Relaxed structures from a DFT study of the reaction Al(CH3)3(g) → Al(CH3)2* + CH3* (dissociative adsorption) at the two atoms of one dimer (bare As and bare As) on clean GaAs(001)-β2(2×4)

They can include metastable forms and reference structures, such as a clean host or a free molecule. Learned potentials proposed many of the starting structures, and made any amorphous part.

A slab (AlAs56C3Ga44H33), relaxed in r2SCAN+rVV10 with the first 56 atoms held:
137
Lattice="15.9741 0 0 0 15.9741 0 0 0 27.5" pbc="T T F"
H 0.833 0 6
H 3.16 0 6
H 7.154 0 6
H 8.82 0 6
H 11.147 0 6
H 15.141 0 6
H 3.16 3.994 6
H 4.827 3.994 6
H 7.154 3.994 6
H 11.147 3.994 6
H 12.814 3.994 6
H 15.141 3.994 6
H 0.833 7.987 6
H 3.16 7.987 6
H 7.154 7.987 6
H 8.82 7.987 6
H 11.147 7.987 6
H 15.141 7.987 6
H 3.16 11.981 6
H 4.827 11.981 6
H 7.154 11.981 6
H 11.147 11.981 6
H 12.814 11.981 6
H 15.141 11.981 6
As 1.997 0 6.994
As 5.99 0 6.994
As 9.984 0 6.994
As 13.977 0 6.994
As 1.997 3.994 6.994
As 5.99 3.994 6.994
As 9.984 3.994 6.994
As 13.977 3.994 6.994
As 1.997 7.987 6.994
As 5.99 7.987 6.994
As 9.984 7.987 6.994
As 13.977 7.987 6.994
As 1.997 11.981 6.994
As 5.99 11.981 6.994
As 9.984 11.981 6.994
As 13.977 11.981 6.994
Ga 1.997 1.997 8.406
Ga 5.99 1.997 8.406
Ga 9.984 1.997 8.406
Ga 13.977 1.997 8.406
Ga 1.997 5.99 8.406
Ga 5.99 5.99 8.406
Ga 9.984 5.99 8.406
Ga 13.977 5.99 8.406
Ga 1.997 9.984 8.406
Ga 5.99 9.984 8.406
Ga 9.984 9.984 8.406
Ga 13.977 9.984 8.406
Ga 1.997 13.977 8.406
Ga 5.99 13.977 8.406
Ga 9.984 13.977 8.406
Ga 13.977 13.977 8.406
As 4.014 2.006 9.808
As 11.972 1.96 9.761
As 0.047 2.077 9.759
As 8.005 2.074 9.806
As 8.005 5.904 9.808
As 4.015 5.977 9.812
As 11.972 9.95 9.759
As 4.013 9.996 9.804
As 0.047 10.065 9.758
As 8.005 10.06 9.805
As 8.004 13.898 9.808
As 4.015 13.97 9.81
As 12.046 5.99 9.908
As 15.956 5.951 9.898
As 15.956 13.942 9.896
As 12.046 13.979 9.906
Ga 8.054 -0.001 11.084
Ga 8.051 7.98 11.075
Ga 4.079 0.002 11.162
Ga 12.329 0.073 11.237
Ga 15.789 0.106 11.163
Ga 4.071 7.99 11.151
Ga 12.335 8.063 11.23
Ga 15.785 8.093 11.159
Ga 12.209 3.884 11.272
Ga 4.102 3.988 11.29
Ga 12.204 11.875 11.268
Ga 15.918 11.911 11.347
Ga 4.097 11.981 11.282
Ga 8.048 11.977 11.346
Ga 15.922 3.92 11.352
Ga 8.048 3.988 11.352
As 10.147 0.004 12.433
As 1.947 8.003 12.447
As 10.15 7.994 12.423
As 1.952 0.017 12.454
As 6.086 0.004 12.476
As 6.079 7.989 12.463
As 14.08 0.732 12.818
As 14.039 3.271 12.817
As 2.093 3.987 12.767
As 10.086 3.956 12.773
As 14.079 8.725 12.817
As 14.036 11.263 12.812
As 2.087 11.983 12.756
As 6.058 11.977 12.837
As 10.085 11.965 12.765
As 6.062 3.977 12.85
Ga 2.688 1.85 13.837
Ga 2.656 6.143 13.804
Ga 9.527 6.11 13.783
Ga 2.673 9.846 13.815
Ga 9.465 9.837 13.816
Ga 2.67 14.13 13.803
Ga 9.472 14.109 13.797
Ga 9.463 1.83 13.856
Ga 6.084 1.781 14.139
Ga 6.014 6.181 14.08
Ga 6.065 9.784 14.099
Ga 6.073 14.171 14.099
As 7.998 6.774 15.497
As 4.134 1.242 15.634
As 4.103 6.74 15.607
As 4.123 9.247 15.607
As 8.017 9.262 15.624
As 4.124 14.706 15.601
As 8.026 14.671 15.604
As 8.024 1.203 15.654
H 9.835 3.887 16.144
H 6.432 3.885 16.229
C 9.878 4.335 17.144
H 10.718 5.037 17.152
C 6.515 4.175 17.285
H 5.609 4.733 17.538
Al 8.172 5.193 17.666
H 10.138 3.52 17.829
H 6.491 3.241 17.857
C 8.163 6.486 19.143
H 7.265 7.111 19.14
H 9.027 7.157 19.123
H 8.184 5.975 20.112

A slab (AlAs56C3Ga44H33), relaxed in r2SCAN+rVV10 with the first 56 atoms held:
137
Lattice="15.9741 0 0 0 15.9741 0 0 0 27.5" pbc="T T F"
H 0.833 0 6
H 3.16 0 6
H 7.154 0 6
H 8.82 0 6
H 11.147 0 6
H 15.141 0 6
H 3.16 3.994 6
H 4.827 3.994 6
H 7.154 3.994 6
H 11.147 3.994 6
H 12.814 3.994 6
H 15.141 3.994 6
H 0.833 7.987 6
H 3.16 7.987 6
H 7.154 7.987 6
H 8.82 7.987 6
H 11.147 7.987 6
H 15.141 7.987 6
H 3.16 11.981 6
H 4.827 11.981 6
H 7.154 11.981 6
H 11.147 11.981 6
H 12.814 11.981 6
H 15.141 11.981 6
As 1.997 0 6.994
As 5.99 0 6.994
As 9.984 0 6.994
As 13.977 0 6.994
As 1.997 3.994 6.994
As 5.99 3.994 6.994
As 9.984 3.994 6.994
As 13.977 3.994 6.994
As 1.997 7.987 6.994
As 5.99 7.987 6.994
As 9.984 7.987 6.994
As 13.977 7.987 6.994
As 1.997 11.981 6.994
As 5.99 11.981 6.994
As 9.984 11.981 6.994
As 13.977 11.981 6.994
Ga 1.997 1.997 8.406
Ga 5.99 1.997 8.406
Ga 9.984 1.997 8.406
Ga 13.977 1.997 8.406
Ga 1.997 5.99 8.406
Ga 5.99 5.99 8.406
Ga 9.984 5.99 8.406
Ga 13.977 5.99 8.406
Ga 1.997 9.984 8.406
Ga 5.99 9.984 8.406
Ga 9.984 9.984 8.406
Ga 13.977 9.984 8.406
Ga 1.997 13.977 8.406
Ga 5.99 13.977 8.406
Ga 9.984 13.977 8.406
Ga 13.977 13.977 8.406
As 4.013 2.005 9.809
As 11.972 1.968 9.761
As 0.046 2.076 9.759
As 8.003 2.083 9.807
As 8.003 5.904 9.804
As 4.016 5.978 9.812
As 4.015 9.989 9.811
As 8.004 10.048 9.808
As 11.975 9.957 9.756
As 0.047 10.065 9.758
As 8.003 13.896 9.805
As 4.014 13.965 9.809
As 12.046 5.993 9.912
As 15.956 5.953 9.897
As 15.956 13.941 9.898
As 12.049 13.984 9.902
Ga 8.054 0.003 11.069
Ga 8.077 7.967 11.084
Ga 12.33 0.079 11.23
Ga 15.782 0.107 11.164
Ga 4.084 7.983 11.162
Ga 12.312 8.076 11.236
Ga 15.781 8.093 11.158
Ga 4.075 15.972 11.158
Ga 12.162 3.883 11.292
Ga 15.91 3.922 11.347
Ga 4.096 3.989 11.287
Ga 12.208 11.883 11.262
Ga 15.919 11.91 11.349
Ga 4.099 11.977 11.284
Ga 8.053 11.973 11.338
Ga 8.068 3.999 11.355
As 10.147 0.005 12.418
As 1.948 8.001 12.447
As 10.145 7.989 12.42
As 1.948 0.01 12.452
As 6.1 7.982 12.473
As 6.085 15.968 12.464
As 14.074 0.739 12.82
As 14.029 3.277 12.81
As 2.083 3.983 12.76
As 6.067 3.966 12.837
As 10.063 3.999 12.78
As 14.077 8.726 12.812
As 14.035 11.263 12.812
As 2.091 11.976 12.762
As 6.062 11.975 12.835
As 10.094 11.986 12.755
Ga 2.682 1.847 13.824
Ga 9.476 1.852 13.809
Ga 2.647 6.136 13.795
Ga 2.681 9.838 13.821
Ga 9.484 9.854 13.784
Ga 2.671 14.126 13.802
Ga 9.47 14.122 13.789
Ga 9.91 6.171 14.005
Ga 6.081 1.775 14.114
Ga 6.001 6.153 14.061
Ga 6.073 9.785 14.101
Ga 6.075 14.169 14.096
H 12.266 5.834 14.328
C 11.666 6.238 15.152
H 12.014 7.255 15.333
As 7.985 6.804 15.464
As 4.132 1.242 15.615
As 8.033 1.226 15.612
As 4.104 6.716 15.593
As 4.132 9.227 15.61
As 8.04 9.293 15.603
As 4.125 14.708 15.599
As 8.027 14.693 15.599
H 11.986 5.59 15.982
H 9.929 3.575 16.363
Al 10.014 6.111 16.774
C 9.939 4.223 17.244
H 10.748 8.516 17.353
H 10.811 3.937 17.841
H 9.049 3.974 17.827
C 10.628 7.577 17.897
H 11.592 7.335 18.355
H 9.919 7.767 18.708

A slab (AlAs56C3Ga44H33), relaxed in r2SCAN+rVV10 with the first 56 atoms held:
137
Lattice="15.9741 0 0 0 15.9741 0 0 0 27.5" pbc="T T F"
H 0.833 0 6
H 3.16 0 6
H 7.154 0 6
H 8.82 0 6
H 11.147 0 6
H 15.141 0 6
H 3.16 3.994 6
H 4.827 3.994 6
H 7.154 3.994 6
H 11.147 3.994 6
H 12.814 3.994 6
H 15.141 3.994 6
H 0.833 7.987 6
H 3.16 7.987 6
H 7.154 7.987 6
H 8.82 7.987 6
H 11.147 7.987 6
H 15.141 7.987 6
H 3.16 11.981 6
H 4.827 11.981 6
H 7.154 11.981 6
H 11.147 11.981 6
H 12.814 11.981 6
H 15.141 11.981 6
As 1.997 0 6.994
As 5.99 0 6.994
As 9.984 0 6.994
As 13.977 0 6.994
As 1.997 3.994 6.994
As 5.99 3.994 6.994
As 9.984 3.994 6.994
As 13.977 3.994 6.994
As 1.997 7.987 6.994
As 5.99 7.987 6.994
As 9.984 7.987 6.994
As 13.977 7.987 6.994
As 1.997 11.981 6.994
As 5.99 11.981 6.994
As 9.984 11.981 6.994
As 13.977 11.981 6.994
Ga 1.997 1.997 8.406
Ga 5.99 1.997 8.406
Ga 9.984 1.997 8.406
Ga 13.977 1.997 8.406
Ga 1.997 5.99 8.406
Ga 5.99 5.99 8.406
Ga 9.984 5.99 8.406
Ga 13.977 5.99 8.406
Ga 1.997 9.984 8.406
Ga 5.99 9.984 8.406
Ga 9.984 9.984 8.406
Ga 13.977 9.984 8.406
Ga 1.997 13.977 8.406
Ga 5.99 13.977 8.406
Ga 9.984 13.977 8.406
Ga 13.977 13.977 8.406
As 4.014 2.006 9.808
As 11.972 1.96 9.761
As 0.047 2.076 9.759
As 8.005 2.074 9.806
As 8.005 5.905 9.808
As 4.015 5.977 9.812
As 4.013 9.996 9.805
As 11.972 9.95 9.759
As 0.047 10.064 9.758
As 8.005 10.06 9.806
As 8.004 13.898 9.808
As 4.015 13.97 9.811
As 12.046 5.991 9.907
As 15.956 5.951 9.897
As 15.956 13.941 9.897
As 12.046 13.979 9.907
Ga 8.054 -0.001 11.084
Ga 8.051 7.981 11.074
Ga 4.08 0.002 11.163
Ga 12.331 0.074 11.237
Ga 15.789 0.106 11.164
Ga 4.071 7.99 11.151
Ga 12.336 8.063 11.23
Ga 15.786 8.092 11.159
Ga 12.209 3.885 11.27
Ga 4.101 3.988 11.29
Ga 12.204 11.875 11.27
Ga 15.919 11.91 11.348
Ga 4.098 11.981 11.283
Ga 8.049 11.977 11.347
Ga 15.923 3.92 11.352
Ga 8.048 3.988 11.352
As 10.148 0.005 12.432
As 1.947 8.001 12.448
As 10.151 7.995 12.422
As 1.952 0.017 12.455
As 6.087 0.004 12.477
As 6.079 7.99 12.463
As 14.08 0.735 12.819
As 14.039 3.272 12.816
As 2.093 3.987 12.767
As 6.062 3.978 12.849
As 10.087 3.957 12.771
As 14.08 8.723 12.816
As 14.037 11.26 12.812
As 2.088 11.982 12.757
As 6.058 11.978 12.837
As 10.085 11.967 12.768
Ga 2.689 1.85 13.837
Ga 2.658 6.142 13.805
Ga 9.528 6.111 13.782
Ga 2.673 9.846 13.815
Ga 9.465 9.838 13.818
Ga 2.671 14.13 13.804
Ga 9.472 14.112 13.799
Ga 9.464 1.831 13.855
Ga 6.084 1.782 14.139
Ga 6.016 6.181 14.079
Ga 6.066 9.785 14.1
Ga 6.073 14.171 14.101
As 8 6.77 15.498
As 4.134 1.242 15.634
As 4.106 6.741 15.607
As 4.123 9.248 15.607
As 8.017 9.259 15.625
As 4.123 14.706 15.602
As 8.026 14.676 15.606
As 8.026 1.208 15.653
H 9.83 3.903 16.139
H 6.398 3.892 16.224
C 9.851 4.309 17.158
H 10.705 4.993 17.219
C 6.489 4.172 17.281
H 5.585 4.727 17.545
Al 8.149 5.182 17.667
H 6.47 3.232 17.845
H 10.072 3.461 17.817
C 8.14 6.471 19.148
H 7.246 7.101 19.145
H 9.008 7.135 19.137
H 8.152 5.953 20.114
